Relaxed surfaces of LiBiO3 (Pccn)

Miller indices refer to the conventional cell with roughly a = 4.9 Å, b = 8.8 Å, c = 10.7 Å. A slab's termination, or an adsorbate's site, needn't be the most stable one. Unless it was free, the lattice is the bulk crystal's, which may come from another functional.

A (011) slab with OH added as an adsorbate (32 Bi, 1 H, 32 Li and 97 O atoms, net moment 1 μB), relaxed in r2SCAN with the first 130 atoms held:
162
Lattice="9.8732 0 0 0 13.928 0 0 0 29.6848" pbc="T T F"
O 3.808 2.781 6.169
O 8.745 2.781 6.169
O 2.362 12.882 6.819
O 7.299 12.882 6.819
O 3.496 13.393 6.927
O 8.432 13.393 6.927
Li 4.494 1.18 7.056
Li 9.431 1.18 7.056
Bi 4.818 4.14 7.213
Bi 9.754 4.14 7.213
O 1.792 4.609 7.373
O 6.729 4.609 7.373
Li 2.443 2.767 7.655
Li 7.379 2.767 7.655
O 4.207 5.985 7.977
O 9.144 5.985 7.977
O 0.811 2.064 8.105
O 5.748 2.064 8.105
Bi 0.017 11.373 8.17
Bi 4.954 11.373 8.17
O 1.273 12.968 8.617
O 6.21 12.968 8.617
Bi 4.839 8.006 8.779
Bi 9.775 8.006 8.779
O 3.793 3.584 8.982
O 8.73 3.584 8.982
O 3.561 0.695 9.268
O 8.498 0.695 9.268
Li 2.473 4.795 9.259
Li 7.41 4.795 9.259
O 0.945 9.962 9.398
O 5.882 9.962 9.398
Li 4.932 5.233 9.789
Li 9.868 5.233 9.789
O 3.702 11.618 9.821
O 8.639 11.618 9.821
Bi 4.917 2.166 9.988
Bi 9.854 2.166 9.988
O 1.093 6.825 9.954
O 6.029 6.825 9.954
O 3.561 8.588 10.395
O 8.498 8.588 10.395
Bi 2.449 13.247 10.362
Bi 7.386 13.247 10.362
O 1.234 3.795 10.529
O 6.171 3.795 10.529
Li 2.463 10.18 10.56
Li 7.4 10.18 10.56
O 3.414 5.451 10.951
O 8.35 5.451 10.951
O 1.093 0.79 11.082
O 6.029 0.79 11.082
Li 0.005 10.618 11.091
Li 4.942 10.618 11.091
Bi 2.449 7.251 11.536
Bi 7.386 7.251 11.536
O 1.523 11.717 11.527
O 6.46 11.717 11.527
O 3.702 2.396 11.681
O 8.639 2.396 11.681
O 1.234 8.869 12.086
O 6.171 8.869 12.086
Bi 2.487 4.015 12.231
Bi 7.424 4.015 12.231
O 3.414 13.477 12.24
O 8.35 13.477 12.24
Li 4.932 0.648 12.676
Li 9.868 0.648 12.676
O 3.844 10.475 12.685
O 8.78 10.475 12.685
O 1.523 5.814 12.816
O 6.46 5.814 12.816
Li 2.473 1.085 13.207
Li 7.41 1.085 13.207
O 3.702 7.471 13.238
O 8.639 7.471 13.238
O 1.376 2.678 13.372
O 6.312 2.678 13.372
Bi 2.487 11.946 13.405
Bi 7.424 11.946 13.405
O 3.844 4.44 13.813
O 8.78 4.44 13.813
Bi 0.019 9.099 13.779
Bi 4.956 9.099 13.779
O 1.234 13.575 13.946
O 6.171 13.575 13.946
Li 0.005 6.033 13.978
Li 4.942 6.033 13.978
O 3.991 1.303 14.369
O 8.928 1.303 14.369
Li 2.463 6.47 14.508
Li 7.4 6.47 14.508
O 1.376 10.571 14.499
O 6.312 10.571 14.499
O 0.945 7.569 14.945
O 5.882 7.569 14.945
Bi 0.019 3.103 14.954
Bi 4.956 3.103 14.954
O 3.702 12.177 15.099
O 8.639 12.177 15.099
O 1.234 4.722 15.504
O 6.171 4.722 15.504
Bi 4.917 13.795 15.649
Bi 9.854 13.795 15.649
O 3.991 9.329 15.658
O 8.928 9.329 15.658
O 3.561 6.328 16.103
O 8.498 6.328 16.103
Li 2.473 10.428 16.094
Li 7.41 10.428 16.094
O 0.945 1.667 16.233
O 5.882 1.667 16.233
Li 4.932 10.866 16.625
Li 9.868 10.866 16.625
O 3.702 3.323 16.656
O 8.639 3.323 16.656
Bi 4.917 7.799 16.823
Bi 9.854 7.799 16.823
O 1.093 12.458 16.79
O 6.029 12.458 16.79
O 3.561 0.293 17.23
O 8.498 0.293 17.23
Bi 2.449 4.952 17.197
Bi 7.386 4.952 17.197
Li 2.463 1.885 17.395
Li 7.4 1.885 17.395
O 1.234 9.428 17.364
O 6.171 9.428 17.364
O 3.414 11.084 17.787
O 8.35 11.084 17.787
Li 4.831 2.176 17.844
O 6.044 6.496 17.925
Li 0.105 2.049 17.959
O 1.101 6.424 18.012
O 6.099 3.575 18.124
O 1.329 3.511 18.199
Bi 7.317 13.004 18.39
Bi 2.329 13.09 18.435
O 3.81 8.091 18.582
O 8.823 8.145 18.586
Li 0.119 4.854 18.987
O 8.227 5.002 19.033
Bi 2.535 9.638 18.967
Bi 7.461 9.591 18.969
O 1.639 1.169 19.095
O 3.298 4.982 19.115
O 6.918 1.173 19.217
Li 5.089 5.443 19.24
O 4.369 2.211 19.862
Li 2.009 6.108 19.926
Bi 2.364 3.086 20.047
Bi 6.363 2.964 20.092
Li 7.612 5.45 20.725
O 1.004 4.643 20.758
O 5.872 4.758 20.857
O 8.24 2.807 21.26
H 9.589 4.212 21.359
O 0.182 7.21 21.393
O 8.851 7.161 21.491
O 3.192 7.125 21.6
O 8.637 4.072 21.774
O 4.382 7.068 21.792

A (011) slab with OH added as an adsorbate (32 Bi, 1 H, 32 Li and 97 O atoms, net moment 2.3 μB), relaxed in r2SCAN with the first 130 atoms held:
162
Lattice="9.8732 0 0 0 13.928 0 0 0 29.6848" pbc="T T F"
O 3.808 2.781 6.169
O 8.745 2.781 6.169
O 2.362 12.882 6.819
O 7.299 12.882 6.819
O 3.496 13.393 6.927
O 8.432 13.393 6.927
Li 4.494 1.18 7.056
Li 9.431 1.18 7.056
Bi 4.818 4.14 7.213
Bi 9.754 4.14 7.213
O 1.792 4.609 7.373
O 6.729 4.609 7.373
Li 2.443 2.767 7.655
Li 7.379 2.767 7.655
O 4.207 5.985 7.977
O 9.144 5.985 7.977
O 0.811 2.064 8.105
O 5.748 2.064 8.105
Bi 0.017 11.373 8.17
Bi 4.954 11.373 8.17
O 1.273 12.968 8.617
O 6.21 12.968 8.617
Bi 4.839 8.006 8.779
Bi 9.775 8.006 8.779
O 3.793 3.584 8.982
O 8.73 3.584 8.982
O 3.561 0.695 9.268
O 8.498 0.695 9.268
Li 2.473 4.795 9.259
Li 7.41 4.795 9.259
O 0.945 9.962 9.398
O 5.882 9.962 9.398
Li 4.932 5.233 9.789
Li 9.868 5.233 9.789
O 3.702 11.618 9.821
O 8.639 11.618 9.821
Bi 4.917 2.166 9.988
Bi 9.854 2.166 9.988
O 1.093 6.825 9.954
O 6.029 6.825 9.954
O 3.561 8.588 10.395
O 8.498 8.588 10.395
Bi 2.449 13.247 10.362
Bi 7.386 13.247 10.362
O 1.234 3.795 10.529
O 6.171 3.795 10.529
Li 2.463 10.18 10.56
Li 7.4 10.18 10.56
O 3.414 5.451 10.951
O 8.35 5.451 10.951
O 1.093 0.79 11.082
O 6.029 0.79 11.082
Li 0.005 10.618 11.091
Li 4.942 10.618 11.091
Bi 2.449 7.251 11.536
Bi 7.386 7.251 11.536
O 1.523 11.717 11.527
O 6.46 11.717 11.527
O 3.702 2.396 11.681
O 8.639 2.396 11.681
O 1.234 8.869 12.086
O 6.171 8.869 12.086
Bi 2.487 4.015 12.231
Bi 7.424 4.015 12.231
O 3.414 13.477 12.24
O 8.35 13.477 12.24
Li 4.932 0.648 12.676
Li 9.868 0.648 12.676
O 3.844 10.475 12.685
O 8.78 10.475 12.685
O 1.523 5.814 12.816
O 6.46 5.814 12.816
Li 2.473 1.085 13.207
Li 7.41 1.085 13.207
O 3.702 7.471 13.238
O 8.639 7.471 13.238
O 1.376 2.678 13.372
O 6.312 2.678 13.372
Bi 2.487 11.946 13.405
Bi 7.424 11.946 13.405
O 3.844 4.44 13.813
O 8.78 4.44 13.813
Bi 0.019 9.099 13.779
Bi 4.956 9.099 13.779
O 1.234 13.575 13.946
O 6.171 13.575 13.946
Li 0.005 6.033 13.978
Li 4.942 6.033 13.978
O 3.991 1.303 14.369
O 8.928 1.303 14.369
Li 2.463 6.47 14.508
Li 7.4 6.47 14.508
O 1.376 10.571 14.499
O 6.312 10.571 14.499
O 0.945 7.569 14.945
O 5.882 7.569 14.945
Bi 0.019 3.103 14.954
Bi 4.956 3.103 14.954
O 3.702 12.177 15.099
O 8.639 12.177 15.099
O 1.234 4.722 15.504
O 6.171 4.722 15.504
Bi 4.917 13.795 15.649
Bi 9.854 13.795 15.649
O 3.991 9.329 15.658
O 8.928 9.329 15.658
O 3.561 6.328 16.103
O 8.498 6.328 16.103
Li 2.473 10.428 16.094
Li 7.41 10.428 16.094
O 0.945 1.667 16.233
O 5.882 1.667 16.233
Li 4.932 10.866 16.625
Li 9.868 10.866 16.625
O 3.702 3.323 16.656
O 8.639 3.323 16.656
Bi 4.917 7.799 16.823
Bi 9.854 7.799 16.823
O 1.093 12.458 16.79
O 6.029 12.458 16.79
O 3.561 0.293 17.23
O 8.498 0.293 17.23
Bi 2.449 4.952 17.197
Bi 7.386 4.952 17.197
Li 2.463 1.885 17.395
Li 7.4 1.885 17.395
O 1.234 9.428 17.364
O 6.171 9.428 17.364
O 3.414 11.084 17.787
O 8.35 11.084 17.787
Li 9.794 2.004 17.932
O 1.144 6.477 17.943
Li 4.896 2.045 18.033
O 6.1 6.515 17.955
O 6.224 3.54 18.247
O 1.251 3.758 18.444
Bi 2.377 13.011 18.39
Bi 7.316 13.021 18.4
O 3.833 8.142 18.601
O 8.809 8.112 18.584
O 1.223 0.93 18.904
Bi 2.486 9.646 18.981
Bi 7.473 9.593 18.968
O 6.814 1.206 19.22
O 8.189 5.007 19.158
Li 0.148 5.344 19.16
O 3.419 5.109 19.414
O 3.617 2.197 19.541
H 3.98 6.986 19.537
Li 6.196 5.746 19.824
Li 4.617 3.673 19.939
Bi 7.443 3.07 19.951
O 9.34 2.371 20.055
Bi 1.711 2.533 20.101
O 4.172 6.165 20.114
O 0.339 6.649 20.957
O 6.139 4.072 21.059
Li 2.662 5.312 21.179
O 1.457 6.955 21.419
O 6.89 7.14 21.514
O 1.8 3.738 21.649
O 7.536 6.774 22.463

A (011) slab (32 Bi, 32 Li and 96 O atoms), relaxed in r2SCAN with the first 130 atoms held:
160
Lattice="9.8732 0 0 0 13.928 0 0 0 29.6848" pbc="T T F"
O 3.808 2.781 6.169
O 8.745 2.781 6.169
O 2.362 12.882 6.819
O 7.299 12.882 6.819
O 3.496 13.393 6.927
O 8.432 13.393 6.927
Li 4.494 1.18 7.056
Li 9.431 1.18 7.056
Bi 4.818 4.14 7.213
Bi 9.754 4.14 7.213
O 1.792 4.609 7.373
O 6.729 4.609 7.373
Li 2.443 2.767 7.655
Li 7.379 2.767 7.655
O 4.207 5.985 7.977
O 9.144 5.985 7.977
O 0.811 2.064 8.105
O 5.748 2.064 8.105
Bi 0.017 11.373 8.17
Bi 4.954 11.373 8.17
O 1.273 12.968 8.617
O 6.21 12.968 8.617
Bi 4.839 8.006 8.779
Bi 9.775 8.006 8.779
O 3.793 3.584 8.982
O 8.73 3.584 8.982
O 3.561 0.695 9.268
O 8.498 0.695 9.268
Li 2.473 4.795 9.259
Li 7.41 4.795 9.259
O 0.945 9.962 9.398
O 5.882 9.962 9.398
Li 4.932 5.233 9.789
Li 9.868 5.233 9.789
O 3.702 11.618 9.821
O 8.639 11.618 9.821
Bi 4.917 2.166 9.988
Bi 9.854 2.166 9.988
O 1.093 6.825 9.954
O 6.029 6.825 9.954
O 3.561 8.588 10.395
O 8.498 8.588 10.395
Bi 2.449 13.247 10.362
Bi 7.386 13.247 10.362
O 1.234 3.795 10.529
O 6.171 3.795 10.529
Li 2.463 10.18 10.56
Li 7.4 10.18 10.56
O 3.414 5.451 10.951
O 8.35 5.451 10.951
O 1.093 0.79 11.082
O 6.029 0.79 11.082
Li 0.005 10.618 11.091
Li 4.942 10.618 11.091
Bi 2.449 7.251 11.536
Bi 7.386 7.251 11.536
O 1.523 11.717 11.527
O 6.46 11.717 11.527
O 3.702 2.396 11.681
O 8.639 2.396 11.681
O 1.234 8.869 12.086
O 6.171 8.869 12.086
Bi 2.487 4.015 12.231
Bi 7.424 4.015 12.231
O 3.414 13.477 12.24
O 8.35 13.477 12.24
Li 4.932 0.648 12.676
Li 9.868 0.648 12.676
O 3.844 10.475 12.685
O 8.78 10.475 12.685
O 1.523 5.814 12.816
O 6.46 5.814 12.816
Li 2.473 1.085 13.207
Li 7.41 1.085 13.207
O 3.702 7.471 13.238
O 8.639 7.471 13.238
O 1.376 2.678 13.372
O 6.312 2.678 13.372
Bi 2.487 11.946 13.405
Bi 7.424 11.946 13.405
O 3.844 4.44 13.813
O 8.78 4.44 13.813
Bi 0.019 9.099 13.779
Bi 4.956 9.099 13.779
O 1.234 13.575 13.946
O 6.171 13.575 13.946
Li 0.005 6.033 13.978
Li 4.942 6.033 13.978
O 3.991 1.303 14.369
O 8.928 1.303 14.369
Li 2.463 6.47 14.508
Li 7.4 6.47 14.508
O 1.376 10.571 14.499
O 6.312 10.571 14.499
O 0.945 7.569 14.945
O 5.882 7.569 14.945
Bi 0.019 3.103 14.954
Bi 4.956 3.103 14.954
O 3.702 12.177 15.099
O 8.639 12.177 15.099
O 1.234 4.722 15.504
O 6.171 4.722 15.504
Bi 4.917 13.795 15.649
Bi 9.854 13.795 15.649
O 3.991 9.329 15.658
O 8.928 9.329 15.658
O 3.561 6.328 16.103
O 8.498 6.328 16.103
Li 2.473 10.428 16.094
Li 7.41 10.428 16.094
O 0.945 1.667 16.233
O 5.882 1.667 16.233
Li 4.932 10.866 16.625
Li 9.868 10.866 16.625
O 3.702 3.323 16.656
O 8.639 3.323 16.656
Bi 4.917 7.799 16.823
Bi 9.854 7.799 16.823
O 1.093 12.458 16.79
O 6.029 12.458 16.79
O 3.561 0.293 17.23
O 8.498 0.293 17.23
Bi 2.449 4.952 17.197
Bi 7.386 4.952 17.197
Li 2.463 1.885 17.395
Li 7.4 1.885 17.395
O 1.234 9.428 17.364
O 6.171 9.428 17.364
O 3.414 11.084 17.787
O 8.35 11.084 17.787
Li 9.83 1.995 17.926
O 1.079 6.45 17.943
O 6.171 6.538 17.965
Li 4.891 2.068 18.054
O 6.254 3.509 18.219
O 1.177 3.598 18.178
Bi 2.374 12.999 18.392
Bi 7.316 13.022 18.402
O 8.798 8.129 18.587
O 3.894 8.155 18.597
O 1.345 0.981 18.986
O 3.439 5.212 18.954
Bi 2.525 9.598 18.979
Bi 7.459 9.597 18.967
O 8.231 4.988 19.137
O 6.764 1.199 19.244
Li 0.196 5.218 19.235
Li 4.668 4.007 19.625
O 3.647 2.425 19.739
Li 6.612 5.877 19.826
O 9.299 2.29 20.038
Bi 1.676 2.775 20.003
Bi 7.419 3.075 19.962
Li 2.544 5.812 20.41
O 1.294 4.504 20.943
O 6.166 4.265 20.958
O 1.216 7.394 21.011
O 3.261 7.215 21.828
O 0.995 7.666 22.182
O 2.657 7.523 22.847
